Relaxed surfaces of MnPd8Cu2 (C2/m)

Miller indices refer to the conventional cell with roughly a = 13.9 Å, b = 3.9 Å, c = 6.2 Å, beta = 106.4°. A slab's termination, or an adsorbate's site, needn't be the most stable one. Unless it was free, the lattice is the bulk crystal's, which may come from another functional.

A (100) slab with Cu4Pd16 beyond the crystal's formula (8 Cu, 2 Mn and 32 Pd atoms), relaxed in r2SCAN:
42
Lattice="3.8739 0 0 0 12.3214 0 0 0 26.2497" pbc="T T F"
Pd 1.937 0.185 7.292
Pd 1.937 6.346 7.292
Pd 0 4.594 7.925
Pd 0 10.755 7.925
Pd 1.937 2.834 8.33
Pd 1.937 8.995 8.33
Pd 0 0.993 8.887
Pd 0 7.154 8.887
Cu 1.937 5.165 9.585
Cu 1.937 11.326 9.585
Cu 0 3.32 10.157
Cu 0 9.481 10.157
Pd 1.937 1.455 10.69
Pd 1.937 7.616 10.69
Pd 0 5.742 11.264
Pd 0 11.903 11.264
Pd 1.937 3.923 11.873
Pd 1.937 10.084 11.873
Pd 0 2.043 12.515
Pd 0 8.203 12.515
Mn 1.937 0.205 13.125
Mn 1.937 6.366 13.125
Pd 0 4.529 13.734
Pd 0 10.689 13.734
Pd 1.937 2.648 14.377
Pd 1.937 8.809 14.377
Pd 0 0.829 14.985
Pd 0 6.99 14.985
Pd 1.937 5.116 15.56
Pd 1.937 11.277 15.56
Cu 0 3.251 16.093
Cu 0 9.412 16.093
Cu 1.937 1.406 16.665
Cu 1.937 7.567 16.665
Pd 0 5.578 17.363
Pd 0 11.739 17.363
Pd 1.937 3.737 17.92
Pd 1.937 9.898 17.92
Pd 0 1.977 18.325
Pd 0 8.138 18.325
Pd 1.937 0.226 18.958
Pd 1.937 6.386 18.958

A (100) slab with Cu10Pd32 beyond the crystal's formula (18 Cu, 4 Mn and 64 Pd atoms), relaxed in r2SCAN:
86
Lattice="7.7478 0 0 3.8739 12.3214 0 0 0 27.4936" pbc="T T F"
Cu 7.747 0.055 7.494
Pd 1.872 1.928 7.885
Pd 5.876 1.929 7.884
Pd 5.809 8.16 7.895
Pd 9.687 8.159 7.895
Pd 3.874 3.702 8.504
Pd 7.748 3.764 8.491
Pd 3.874 9.933 8.482
Pd 7.748 9.895 8.554
Pd 1.953 5.502 8.923
Pd 5.795 5.502 8.923
Pd 5.838 11.68 8.97
Pd 9.657 11.68 8.971
Pd 3.874 1.212 9.512
Pd 7.748 7.327 9.483
Pd 3.874 7.36 9.485
Pd 7.748 1.295 9.661
Cu 1.931 3.186 10.192
Cu 5.817 3.186 10.192
Cu 5.799 9.337 10.188
Cu 9.697 9.337 10.188
Cu 3.874 5.009 10.743
Cu 7.748 5.002 10.745
Cu 3.874 11.198 10.758
Cu 7.748 11.196 10.789
Pd 5.807 6.882 11.282
Pd 9.689 6.881 11.282
Pd 1.959 0.75 11.355
Pd 5.789 0.75 11.355
Pd 3.874 2.621 11.899
Pd 3.874 8.766 11.863
Pd 7.748 8.761 11.862
Pd 7.748 2.632 11.957
Pd 1.942 4.428 12.498
Pd 5.805 4.428 12.498
Pd 5.81 10.588 12.482
Pd 9.685 10.588 12.482
Pd 7.748 0.151 13.146
Pd 3.874 6.3 13.113
Pd 7.748 6.29 13.097
Pd 3.874 0.147 13.162
Mn 5.806 8.137 13.711
Mn 9.69 8.137 13.711
Mn 1.942 1.994 13.781
Mn 5.806 1.994 13.781
Pd 3.874 9.985 14.331
Pd 7.748 9.981 14.347
Pd 3.874 3.832 14.38
Pd 7.748 3.841 14.395
Pd 1.943 5.704 14.995
Pd 5.805 5.704 14.995
Pd 5.812 11.865 15.01
Pd 9.685 11.865 15.01
Pd 7.748 7.499 15.536
Pd 3.874 1.366 15.63
Pd 7.748 1.37 15.63
Pd 3.874 7.51 15.594
Pd 5.789 9.382 16.138
Pd 9.707 9.382 16.137
Pd 1.941 3.25 16.211
Pd 5.807 3.25 16.21
Cu 3.874 5.122 16.749
Cu 7.748 5.129 16.747
Cu 3.874 11.257 16.704
Cu 7.748 11.255 16.734
Cu 1.949 0.795 17.304
Cu 5.799 0.795 17.304
Cu 5.817 6.945 17.3
Cu 9.678 6.945 17.3
Pd 7.748 8.837 17.832
Pd 3.874 2.772 18.008
Pd 7.748 2.804 18.009
Pd 3.874 8.919 17.98
Pd 5.783 10.773 18.522
Pd 9.713 10.773 18.522
Pd 1.953 4.63 18.569
Pd 5.795 4.63 18.569
Pd 7.748 0.237 18.939
Pd 3.874 0.198 19.011
Pd 3.874 6.429 18.989
Pd 7.747 6.368 19.002
Pd 1.938 1.972 19.597
Pd 5.809 1.973 19.598
Pd 5.876 8.204 19.608
Pd 9.619 8.203 19.608
Cu 7.748 10.077 19.998

A (100) slab with Cu12Pd32 beyond the crystal's formula (20 Cu, 4 Mn and 64 Pd atoms), relaxed in r2SCAN:
88
Lattice="7.7478 0 0 0 12.3214 0 0 0 27.4936" pbc="T T F"
Cu 3.874 6.129 7.466
Cu 0 12.29 7.466
Pd 2.001 4.241 7.863
Pd 5.747 4.241 7.863
Pd 1.873 10.402 7.863
Pd 5.875 10.402 7.863
Pd 0 2.436 8.434
Pd 3.874 8.597 8.434
Pd 3.874 2.421 8.501
Pd 0 8.581 8.501
Pd 1.959 0.654 8.944
Pd 5.789 0.654 8.944
Pd 1.915 6.815 8.944
Pd 5.832 6.815 8.944
Pd 0 4.948 9.488
Pd 3.874 11.108 9.488
Pd 3.874 4.889 9.635
Pd 0 11.05 9.635
Cu 1.926 2.986 10.171
Cu 5.822 2.986 10.171
Cu 1.948 9.147 10.171
Cu 5.799 9.147 10.171
Cu 0 1.154 10.723
Cu 3.874 7.315 10.723
Cu 3.874 1.145 10.758
Cu 0 7.306 10.758
Pd 1.913 5.425 11.326
Pd 5.835 5.425 11.326
Pd 1.961 11.586 11.326
Pd 5.787 11.586 11.326
Pd 0 3.546 11.887
Pd 3.874 3.533 11.922
Pd 0 9.694 11.922
Pd 3.874 9.706 11.887
Pd 1.928 1.734 12.487
Pd 5.82 1.734 12.487
Pd 1.946 7.895 12.487
Pd 5.802 7.895 12.487
Pd 0 6.03 13.128
Pd 3.874 6.021 13.117
Pd 0 12.182 13.117
Pd 3.874 12.191 13.128
Mn 1.937 4.176 13.747
Mn 5.811 4.176 13.747
Mn 1.937 10.336 13.747
Mn 5.811 10.336 13.747
Pd 0 2.33 14.376
Pd 3.874 2.321 14.365
Pd 0 8.482 14.365
Pd 3.874 8.49 14.376
Pd 1.928 0.456 15.007
Pd 5.82 0.456 15.007
Pd 1.946 6.617 15.007
Pd 5.802 6.617 15.007
Pd 0 4.818 15.572
Pd 3.874 4.805 15.607
Pd 0 10.966 15.607
Pd 3.874 10.979 15.572
Pd 1.961 2.926 16.167
Pd 5.787 2.926 16.167
Pd 1.913 9.086 16.167
Pd 5.835 9.086 16.167
Cu 3.874 1.045 16.735
Cu 0 7.206 16.735
Cu 0 1.037 16.771
Cu 3.874 7.197 16.771
Cu 1.948 5.365 17.322
Cu 5.799 5.365 17.322
Cu 1.926 11.525 17.322
Cu 5.822 11.525 17.322
Pd 0 3.462 17.859
Pd 3.874 9.623 17.859
Pd 3.874 3.403 18.006
Pd 0 9.564 18.006
Pd 1.959 1.537 18.55
Pd 5.789 1.537 18.55
Pd 1.915 7.697 18.55
Pd 5.832 7.697 18.55
Pd 0 5.931 18.993
Pd 3.874 12.091 18.993
Pd 3.874 5.915 19.059
Pd 0 12.075 19.059
Pd 1.873 4.11 19.63
Pd 5.875 4.11 19.63
Pd 2.001 10.271 19.63
Pd 5.747 10.271 19.63
Cu 0 2.222 20.028
Cu 3.874 8.382 20.028

A (100) slab with Cu8Pd34 beyond the crystal's formula (16 Cu, 4 Mn and 66 Pd atoms), relaxed in r2SCAN:
86
Lattice="3.8739 0 0 0 24.6427 0 0 0 27.4936" pbc="T T F"
Pd 0 24.551 7.258
Pd 1.937 4.176 7.891
Pd 1.937 10.311 7.92
Pd 1.937 16.482 7.901
Pd 1.937 22.726 7.854
Pd 0 2.415 8.472
Pd 0 14.729 8.541
Pd 0 20.913 8.462
Pd 0 8.558 8.554
Pd 1.937 19.142 8.925
Pd 1.937 0.662 8.988
Pd 1.937 6.793 8.957
Pd 1.937 12.967 8.953
Pd 0 4.944 9.511
Pd 0 11.123 9.511
Pd 0 17.295 9.494
Pd 0 23.361 9.618
Cu 1.937 2.99 10.187
Cu 1.937 9.127 10.212
Cu 1.937 15.303 10.196
Cu 1.937 21.458 10.175
Cu 0 19.642 10.73
Cu 0 1.145 10.763
Cu 0 7.281 10.785
Cu 0 13.452 10.773
Pd 1.937 5.419 11.32
Pd 1.937 11.583 11.311
Pd 1.937 17.758 11.288
Pd 1.937 23.906 11.355
Pd 0 3.549 11.893
Pd 0 9.709 11.89
Pd 0 15.879 11.873
Pd 0 22.02 11.925
Pd 1.937 1.745 12.496
Pd 1.937 7.889 12.501
Pd 1.937 14.058 12.485
Pd 1.937 20.209 12.483
Pd 0 6.008 13.147
Pd 0 12.177 13.133
Pd 0 18.337 13.116
Pd 0 24.518 13.133
Mn 1.937 10.336 13.747
Mn 1.937 16.5 13.731
Mn 1.937 22.658 13.747
Mn 1.937 4.172 13.763
Pd 0 14.664 14.346
Pd 0 2.335 14.378
Pd 0 8.496 14.361
Pd 0 20.797 14.361
Pd 1.937 0.464 15.01
Pd 1.937 6.615 15.009
Pd 1.937 12.784 14.993
Pd 1.937 18.928 14.998
Pd 0 4.794 15.62
Pd 0 10.964 15.604
Pd 0 17.124 15.6
Pd 0 23.295 15.568
Pd 1.937 21.409 16.139
Pd 1.937 2.914 16.205
Pd 1.937 9.09 16.183
Pd 1.937 15.253 16.174
Cu 0 7.22 16.72
Cu 0 13.392 16.709
Cu 0 19.528 16.73
Cu 0 1.03 16.764
Cu 1.937 5.369 17.297
Cu 1.937 11.545 17.282
Cu 1.937 17.682 17.307
Cu 1.937 23.857 17.318
Pd 0 21.954 17.876
Pd 0 3.378 18
Pd 0 9.55 17.983
Pd 0 15.728 17.982
Pd 1.937 7.706 18.541
Pd 1.937 13.88 18.536
Pd 1.937 20.011 18.506
Pd 1.937 1.531 18.569
Pd 0 12.115 18.939
Pd 0 5.943 18.953
Pd 0 18.258 19.021
Pd 0 24.402 19.031
Pd 1.937 4.19 19.592
Pd 1.937 10.361 19.573
Pd 1.937 16.497 19.602
Pd 1.937 22.59 19.639
Pd 0 20.764 20.236

A (100) slab with Cu8Pd30 beyond the crystal's formula (16 Cu, 4 Mn and 62 Pd atoms), relaxed in r2SCAN:
82
Lattice="7.7478 0 0 0 12.3214 0 0 0 26.2497" pbc="T T F"
Pd 1.937 0.207 7.301
Pd 5.811 0.202 7.305
Pd 1.937 6.367 7.352
Pd 0.015 10.773 7.935
Pd 3.859 10.773 7.935
Pd 0.012 4.611 7.955
Pd 3.862 4.611 7.955
Pd 1.937 2.832 8.348
Pd 1.937 8.982 8.319
Pd 5.811 2.855 8.376
Pd 5.811 9.059 8.395
Pd 3.965 7.141 8.834
Pd 7.656 7.141 8.834
Pd 0.001 1.008 8.9
Pd 3.873 1.008 8.9
Cu 5.811 5.228 9.525
Cu 1.937 5.151 9.61
Cu 1.937 11.321 9.595
Cu 5.811 11.36 9.594
Cu 0.005 3.324 10.171
Cu 3.869 3.324 10.171
Cu 0.017 9.47 10.158
Cu 3.857 9.47 10.158
Pd 1.937 7.601 10.644
Pd 1.937 1.452 10.706
Pd 5.811 1.45 10.714
Pd 5.811 7.627 10.698
Pd 3.883 5.75 11.243
Pd 7.738 5.75 11.243
Pd 0.004 11.898 11.272
Pd 3.869 11.898 11.272
Pd 1.937 3.928 11.892
Pd 5.811 3.93 11.856
Pd 1.937 10.08 11.886
Pd 5.811 10.085 11.862
Pd 0.005 2.039 12.524
Pd 3.868 2.039 12.524
Pd 0.015 8.203 12.507
Pd 3.859 8.203 12.507
Mn 1.937 0.2 13.132
Mn 5.811 0.198 13.144
Mn 1.937 6.372 13.104
Mn 5.811 6.37 13.116
Pd 3.879 4.531 13.724
Pd 7.742 4.531 13.724
Pd 3.889 10.689 13.741
Pd 7.733 10.689 13.741
Pd 1.937 2.64 14.392
Pd 5.811 2.642 14.356
Pd 1.937 8.807 14.387
Pd 5.811 8.812 14.362
Pd 0.009 0.821 15.005
Pd 3.865 0.821 15.005
Pd 3.878 6.993 14.976
Pd 7.743 6.993 14.976
Pd 1.937 5.12 15.535
Pd 5.811 5.118 15.542
Pd 1.937 11.265 15.55
Pd 5.811 11.29 15.605
Cu 3.878 3.246 16.077
Cu 7.743 3.246 16.077
Cu 3.891 9.421 16.09
Cu 7.731 9.421 16.09
Cu 5.811 1.419 16.638
Cu 1.937 1.342 16.723
Cu 1.937 7.531 16.654
Cu 5.811 7.57 16.654
Pd 3.875 5.563 17.348
Pd 7.746 5.563 17.348
Pd 0.091 11.751 17.414
Pd 3.783 11.751 17.414
Pd 1.937 3.715 17.872
Pd 5.811 3.738 17.9
Pd 1.937 9.833 17.853
Pd 5.811 9.91 17.93
Pd 3.885 1.959 18.293
Pd 7.736 1.959 18.293
Pd 3.889 8.118 18.313
Pd 7.733 8.118 18.313
Pd 5.811 0.203 18.895
Pd 1.937 6.367 18.944
Pd 5.811 6.363 18.947

A (100) slab with Cu8Pd30 beyond the crystal's formula (16 Cu, 4 Mn and 62 Pd atoms, net moment 0.1 μB), relaxed in r2SCAN:
82
Lattice="3.8739 0 0 0 24.6427 0 0 0 26.2497" pbc="T T F"
Pd 1.937 0.199 7.301
Pd 1.937 6.35 7.305
Pd 1.937 18.694 7.298
Pd 0 4.603 7.938
Pd 0 16.938 7.938
Pd 0 23.089 7.932
Pd 0 10.781 7.966
Pd 1.937 2.84 8.348
Pd 1.937 21.335 8.339
Pd 1.937 9 8.378
Pd 1.937 15.191 8.392
Pd 0 13.296 8.816
Pd 0 0.999 8.903
Pd 0 7.16 8.899
Pd 0 19.496 8.899
Cu 1.937 11.398 9.512
Cu 1.937 5.162 9.6
Cu 1.937 17.514 9.593
Cu 1.937 23.658 9.596
Cu 0 3.321 10.17
Cu 0 9.482 10.159
Cu 0 15.634 10.163
Cu 0 21.816 10.165
Pd 1.937 1.457 10.71
Pd 1.937 7.599 10.705
Pd 1.937 13.766 10.667
Pd 1.937 19.951 10.7
Pd 0 11.904 11.218
Pd 0 5.733 11.278
Pd 0 18.068 11.27
Pd 0 24.228 11.279
Pd 1.937 10.097 11.848
Pd 1.937 3.917 11.894
Pd 1.937 16.243 11.869
Pd 1.937 22.417 11.887
Pd 0 2.037 12.538
Pd 0 8.213 12.499
Pd 0 14.353 12.497
Pd 0 20.535 12.519
Mn 1.937 0.209 13.147
Mn 1.937 6.366 13.125
Mn 1.937 12.523 13.103
Mn 1.937 18.687 13.125
Pd 0 10.695 13.711
Pd 0 16.84 13.73
Pd 0 4.519 13.75
Pd 0 23.022 13.753
Pd 1.937 2.635 14.402
Pd 1.937 8.815 14.356
Pd 1.937 14.958 14.363
Pd 1.937 21.132 14.381
Pd 0 0.828 15.032
Pd 0 6.999 14.971
Pd 0 13.147 14.971
Pd 0 19.307 14.98
Pd 1.937 5.133 15.544
Pd 1.937 11.275 15.54
Pd 1.937 17.424 15.549
Pd 1.937 23.609 15.583
Cu 0 3.25 16.09
Cu 0 9.411 16.08
Cu 0 15.559 16.085
Cu 0 21.741 16.087
Cu 1.937 7.57 16.65
Cu 1.937 1.334 16.738
Cu 1.937 13.717 16.654
Cu 1.937 19.861 16.657
Pd 0 11.733 17.347
Pd 0 5.572 17.351
Pd 0 17.879 17.351
Pd 0 24.079 17.433
Pd 1.937 3.732 17.872
Pd 1.937 9.892 17.902
Pd 1.937 16.04 17.91
Pd 1.937 22.184 17.858
Pd 0 1.951 18.284
Pd 0 8.129 18.311
Pd 0 14.286 18.318
Pd 0 20.437 18.312
Pd 1.937 6.382 18.945
Pd 1.937 12.533 18.949
Pd 1.937 18.681 18.952

A (100) slab with Cu14Pd32 beyond the crystal's formula (22 Cu, 4 Mn and 64 Pd atoms), relaxed in r2SCAN:
90
Lattice="7.7478 0 0 3.8739 12.3214 0 0 0 27.4936" pbc="T T F"
Cu 7.748 6.195 7.447
Cu 3.874 0.048 7.456
Cu 7.747 0.034 7.459
Pd 1.933 1.863 7.834
Pd 5.815 1.863 7.835
Pd 5.875 8.073 7.847
Pd 9.621 8.073 7.847
Pd 7.748 3.732 8.393
Pd 3.874 9.871 8.44
Pd 7.748 9.916 8.44
Pd 3.874 3.698 8.458
Pd 1.965 5.496 8.916
Pd 5.782 5.496 8.916
Pd 5.805 11.668 8.97
Pd 9.69 11.668 8.97
Pd 3.874 7.36 9.469
Pd 3.874 1.276 9.626
Pd 7.748 1.297 9.621
Pd 7.748 7.433 9.615
Cu 1.927 3.176 10.159
Cu 5.822 3.176 10.159
Cu 5.813 9.325 10.157
Cu 9.683 9.325 10.157
Cu 3.874 4.994 10.727
Cu 7.747 4.988 10.696
Cu 3.873 11.173 10.738
Cu 7.747 11.175 10.75
Pd 5.786 6.881 11.301
Pd 9.709 6.881 11.301
Pd 1.934 0.746 11.364
Pd 5.814 0.747 11.364
Pd 3.874 2.632 11.929
Pd 7.748 2.632 11.943
Pd 3.874 8.771 11.86
Pd 7.747 8.78 11.912
Pd 1.933 4.427 12.488
Pd 5.814 4.426 12.489
Pd 5.807 10.585 12.479
Pd 9.688 10.585 12.479
Pd 3.874 0.139 13.142
Pd 7.748 0.133 13.133
Pd 3.874 6.285 13.111
Pd 7.748 6.286 13.089
Mn 5.802 8.136 13.717
Mn 9.694 8.136 13.717
Mn 1.946 1.995 13.777
Mn 5.802 1.995 13.777
Pd 3.874 3.845 14.383
Pd 7.747 3.845 14.404
Pd 3.874 9.991 14.352
Pd 7.748 9.998 14.361
Pd 1.934 5.704 15.005
Pd 5.815 5.704 15.006
Pd 5.815 11.867 15.015
Pd 9.682 11.867 15.015
Pd 3.874 1.359 15.633
Pd 7.748 1.35 15.582
Pd 3.874 7.498 15.564
Pd 7.748 7.499 15.551
Pd 5.814 9.384 16.129
Pd 9.682 9.384 16.129
Pd 1.961 3.249 16.193
Pd 5.787 3.249 16.193
Cu 3.875 11.276 16.743
Cu 3.874 5.137 16.767
Cu 7.748 5.142 16.798
Cu 7.748 11.279 16.756
Cu 1.935 0.805 17.337
Cu 5.813 0.805 17.337
Cu 5.821 6.955 17.335
Cu 9.674 6.955 17.335
Pd 7.748 2.698 17.878
Pd 7.748 8.833 17.873
Pd 3.874 8.854 17.867
Pd 3.874 2.77 18.025
Pd 5.817 10.784 18.524
Pd 9.68 10.784 18.524
Pd 1.966 4.634 18.578
Pd 5.783 4.634 18.577
Pd 3.874 6.433 19.035
Pd 7.748 0.214 19.053
Pd 3.874 0.259 19.054
Pd 7.748 6.399 19.101
Pd 1.873 2.057 19.647
Pd 5.874 2.058 19.646
Pd 5.815 8.267 19.66
Pd 9.681 8.267 19.659
Cu 7.748 3.935 20.047
Cu 3.874 10.082 20.038
Cu 7.748 10.097 20.035

A (100) slab with Cu8Pd38 beyond the crystal's formula (16 Cu, 4 Mn and 70 Pd atoms, net moment 0.2 μB), relaxed in r2SCAN:
90
Lattice="3.8739 0 0 0 24.6427 0 0 0 27.4936" pbc="T T F"
Pd 0 18.395 7.239
Pd 0 24.554 7.235
Pd 0 6.055 7.258
Pd 1.937 4.241 7.838
Pd 1.937 16.565 7.846
Pd 1.937 22.737 7.821
Pd 1.937 10.327 7.883
Pd 0 2.433 8.396
Pd 0 20.926 8.38
Pd 0 8.565 8.477
Pd 0 14.745 8.462
Pd 1.937 12.966 8.929
Pd 1.937 0.662 8.962
Pd 1.937 6.806 8.989
Pd 1.937 19.159 8.958
Pd 0 11.106 9.495
Pd 0 4.857 9.619
Pd 0 17.207 9.602
Pd 0 23.355 9.6
Cu 1.937 21.477 10.15
Cu 1.937 2.98 10.166
Cu 1.937 9.145 10.182
Cu 1.937 15.294 10.167
Cu 0 1.163 10.726
Cu 0 13.469 10.729
Cu 0 19.652 10.714
Cu 0 7.295 10.765
Pd 1.937 11.587 11.293
Pd 1.937 17.752 11.33
Pd 1.937 23.911 11.338
Pd 1.937 5.416 11.36
Pd 0 3.531 11.933
Pd 0 9.711 11.882
Pd 0 15.858 11.911
Pd 0 22.02 11.914
Pd 1.937 1.732 12.493
Pd 1.937 7.903 12.493
Pd 1.937 14.045 12.478
Pd 1.937 20.222 12.478
Pd 0 6.033 13.14
Pd 0 12.173 13.121
Pd 0 18.358 13.109
Pd 0 24.512 13.122
Mn 1.937 10.336 13.747
Mn 1.937 16.498 13.73
Mn 1.937 22.658 13.747
Mn 1.937 4.174 13.763
Pd 0 2.314 14.385
Pd 0 8.5 14.373
Pd 0 14.64 14.353
Pd 0 20.803 14.371
Pd 1.937 0.451 15.016
Pd 1.937 6.628 15.015
Pd 1.937 12.769 15
Pd 1.937 18.94 15
Pd 0 4.814 15.583
Pd 0 10.962 15.611
Pd 0 17.141 15.56
Pd 0 23.295 15.58
Pd 1.937 15.257 16.134
Pd 1.937 2.92 16.163
Pd 1.937 9.086 16.201
Pd 1.937 21.404 16.156
Cu 0 13.378 16.728
Cu 0 1.02 16.78
Cu 0 7.203 16.765
Cu 0 19.509 16.767
Cu 1.937 5.378 17.327
Cu 1.937 11.527 17.312
Cu 1.937 17.692 17.327
Cu 1.937 23.838 17.344
Pd 0 3.466 17.891
Pd 0 15.816 17.875
Pd 0 21.96 17.894
Pd 0 9.566 17.998
Pd 1.937 1.514 18.536
Pd 1.937 13.866 18.504
Pd 1.937 20.01 18.531
Pd 1.937 7.707 18.565
Pd 0 5.928 19.032
Pd 0 12.108 19.017
Pd 0 18.239 19.098
Pd 0 24.389 19.113
Pd 1.937 4.108 19.647
Pd 1.937 10.346 19.611
Pd 1.937 16.431 19.656
Pd 1.937 22.578 19.672
Pd 0 14.617 20.236
Pd 0 2.277 20.255
Pd 0 20.761 20.259

A (100) slab with Cu4Pd20 beyond the crystal's formula (8 Cu, 2 Mn and 36 Pd atoms), relaxed in r2SCAN:
46
Lattice="3.8739 0 0 0 12.3214 0 0 0 27.4936" pbc="T T F"
Pd 0 6.065 7.238
Pd 0 12.226 7.238
Pd 1.937 4.249 7.828
Pd 1.937 10.409 7.828
Pd 0 2.437 8.387
Pd 0 8.597 8.387
Pd 1.937 0.665 8.961
Pd 1.937 6.825 8.961
Pd 0 4.869 9.603
Pd 0 11.03 9.603
Cu 1.937 2.987 10.156
Cu 1.937 9.147 10.156
Cu 0 1.162 10.719
Cu 0 7.323 10.719
Pd 1.937 5.425 11.337
Pd 1.937 11.586 11.337
Pd 0 3.534 11.917
Pd 0 9.695 11.917
Pd 1.937 1.735 12.484
Pd 1.937 7.895 12.484
Pd 0 6.033 13.118
Pd 0 12.193 13.118
Mn 1.937 4.176 13.747
Mn 1.937 10.336 13.747
Pd 0 2.319 14.376
Pd 0 8.479 14.376
Pd 1.937 0.456 15.009
Pd 1.937 6.617 15.009
Pd 0 4.817 15.577
Pd 0 10.978 15.577
Pd 1.937 2.926 16.157
Pd 1.937 9.086 16.157
Cu 0 1.028 16.774
Cu 0 7.189 16.774
Cu 1.937 5.365 17.338
Cu 1.937 11.525 17.338
Pd 0 3.482 17.891
Pd 0 9.643 17.891
Pd 1.937 1.526 18.532
Pd 1.937 7.687 18.532
Pd 0 5.915 19.107
Pd 0 12.075 19.107
Pd 1.937 4.102 19.666
Pd 1.937 10.263 19.666
Pd 0 2.286 20.255
Pd 0 8.447 20.255

A (100) slab with Cu8Pd16 beyond the crystal's formula (12 Cu, 2 Mn and 32 Pd atoms), relaxed in r2SCAN:
46
Lattice="3.8739 0 0 0 12.3214 0 0 0 27.4936" pbc="T T F"
Cu 0 6.122 7.433
Cu 0 12.282 7.433
Pd 1.937 4.299 7.816
Pd 1.937 10.459 7.816
Pd 0 2.439 8.395
Pd 0 8.6 8.395
Pd 1.937 0.659 8.94
Pd 1.937 6.82 8.94
Pd 0 4.878 9.601
Pd 0 11.039 9.601
Cu 1.937 2.991 10.142
Cu 1.937 9.152 10.142
Cu 0 1.165 10.714
Cu 0 7.325 10.714
Pd 1.937 5.425 11.338
Pd 1.937 11.585 11.338
Pd 0 3.532 11.915
Pd 0 9.692 11.915
Pd 1.937 1.735 12.481
Pd 1.937 7.895 12.481
Pd 0 6.034 13.114
Pd 0 12.195 13.114
Mn 1.937 4.176 13.747
Mn 1.937 10.336 13.747
Pd 0 2.317 14.38
Pd 0 8.478 14.38
Pd 1.937 0.456 15.013
Pd 1.937 6.616 15.013
Pd 0 4.819 15.578
Pd 0 10.98 15.578
Pd 1.937 2.927 16.155
Pd 1.937 9.087 16.155
Cu 0 1.026 16.779
Cu 0 7.187 16.779
Cu 1.937 5.36 17.352
Cu 1.937 11.521 17.352
Pd 0 3.473 17.893
Pd 0 9.633 17.893
Pd 1.937 1.531 18.553
Pd 1.937 7.692 18.553
Pd 0 5.912 19.098
Pd 0 12.073 19.098
Pd 1.937 4.052 19.678
Pd 1.937 10.213 19.678
Cu 0 2.229 20.061
Cu 0 8.39 20.061

A (100) slab with Cu6Pd14 beyond the crystal's formula (10 Cu, 2 Mn and 30 Pd atoms, net moment 0.1 μB), relaxed in r2SCAN:
42
Lattice="3.8739 0 0 0 12.3214 0 0 0 26.2497" pbc="T T F"
Pd 1.937 6.353 7.295
Cu 1.937 0.186 7.498
Pd 0 4.595 7.926
Pd 0 10.816 7.913
Pd 1.937 2.818 8.32
Pd 1.937 9.009 8.334
Pd 0 1.001 8.857
Pd 0 7.159 8.89
Cu 1.937 5.163 9.581
Cu 1.937 11.312 9.602
Cu 0 9.49 10.145
Cu 0 3.316 10.153
Pd 1.937 1.451 10.682
Pd 1.937 7.62 10.687
Pd 0 5.741 11.262
Pd 0 11.906 11.267
Pd 1.937 3.922 11.87
Pd 1.937 10.083 11.877
Pd 0 2.044 12.513
Pd 0 8.203 12.513
Mn 1.937 0.205 13.125
Mn 1.937 6.366 13.125
Pd 0 4.529 13.736
Pd 0 10.688 13.737
Pd 1.937 2.649 14.372
Pd 1.937 8.81 14.38
Pd 0 0.826 14.983
Pd 0 6.992 14.988
Pd 1.937 5.113 15.563
Pd 1.937 11.281 15.568
Cu 0 3.242 16.105
Cu 0 9.416 16.096
Cu 1.937 1.42 16.647
Cu 1.937 7.569 16.668
Pd 0 5.573 17.36
Pd 0 11.731 17.393
Pd 1.937 3.723 17.916
Pd 1.937 9.914 17.929
Pd 0 1.916 18.336
Pd 0 8.137 18.324
Cu 1.937 0.225 18.752
Pd 1.937 6.379 18.955

A (100) slab with Cu4Pd24 beyond the crystal's formula (8 Cu, 2 Mn and 40 Pd atoms), relaxed in r2SCAN:
50
Lattice="3.8739 0 0 0 12.3214 0 0 0 28.7374" pbc="T T F"
Pd 1.937 3.937 7.252
Pd 1.937 10.098 7.252
Pd 0 2.155 7.779
Pd 0 8.315 7.779
Pd 1.937 0.321 8.347
Pd 1.937 6.482 8.347
Pd 0 4.644 9.014
Pd 0 10.805 9.014
Pd 1.937 2.817 9.669
Pd 1.937 8.977 9.669
Pd 0 0.903 10.187
Pd 0 7.064 10.187
Cu 1.937 5.205 10.749
Cu 1.937 11.366 10.749
Cu 0 3.349 11.366
Cu 0 9.51 11.366
Pd 1.937 1.438 11.969
Pd 1.937 7.599 11.969
Pd 0 5.727 12.524
Pd 0 11.888 12.524
Pd 1.937 3.924 13.097
Pd 1.937 10.085 13.097
Pd 0 2.056 13.75
Pd 0 8.217 13.75
Mn 1.937 0.205 14.369
Mn 1.937 6.366 14.369
Pd 0 4.516 14.987
Pd 0 10.676 14.987
Pd 1.937 2.647 15.64
Pd 1.937 8.808 15.64
Pd 0 0.844 16.213
Pd 0 7.005 16.213
Pd 1.937 5.133 16.769
Pd 1.937 11.294 16.769
Cu 0 3.222 17.371
Cu 0 9.383 17.371
Cu 1.937 1.366 17.988
Cu 1.937 7.527 17.988
Pd 0 5.668 18.551
Pd 0 11.829 18.551
Pd 1.937 3.755 19.068
Pd 1.937 9.915 19.068
Pd 0 1.927 19.723
Pd 0 8.088 19.723
Pd 1.937 0.089 20.39
Pd 1.937 6.25 20.39
Pd 0 4.417 20.958
Pd 0 10.577 20.958
Pd 1.937 2.634 21.485
Pd 1.937 8.795 21.485

A (100) slab (8 Cu, 4 Mn and 32 Pd atoms), relaxed in r2SCAN:
44
Lattice="3.8739 0 0 0 12.3214 0 0 0 26.8894" pbc="T T F"
Cu 0 1.057 7.389
Cu 0 7.218 7.389
Pd 1.937 5.444 7.719
Pd 1.937 11.605 7.719
Pd 0 3.597 8.242
Pd 0 9.758 8.242
Pd 1.937 1.773 8.872
Pd 1.937 7.934 8.872
Pd 0 6.002 9.589
Pd 0 12.162 9.589
Mn 1.937 4.19 10.098
Mn 1.937 10.351 10.098
Pd 0 2.334 10.73
Pd 0 8.495 10.73
Pd 1.937 0.449 11.444
Pd 1.937 6.609 11.444
Pd 0 4.801 12.019
Pd 0 10.962 12.019
Pd 1.937 2.94 12.53
Pd 1.937 9.101 12.53
Cu 0 1.049 13.127
Cu 0 7.209 13.127
Cu 1.937 5.317 13.763
Cu 1.937 11.478 13.763
Pd 0 3.426 14.359
Pd 0 9.587 14.359
Pd 1.937 1.565 14.87
Pd 1.937 7.725 14.87
Pd 0 5.917 15.445
Pd 0 12.078 15.445
Pd 1.937 4.032 16.159
Pd 1.937 10.193 16.159
Mn 0 2.176 16.792
Mn 0 8.336 16.792
Pd 1.937 0.365 17.301
Pd 1.937 6.525 17.301
Pd 0 4.593 18.018
Pd 0 10.754 18.018
Pd 1.937 2.769 18.648
Pd 1.937 8.93 18.648
Pd 0 0.922 19.17
Pd 0 7.082 19.17
Cu 1.937 5.309 19.501
Cu 1.937 11.47 19.501
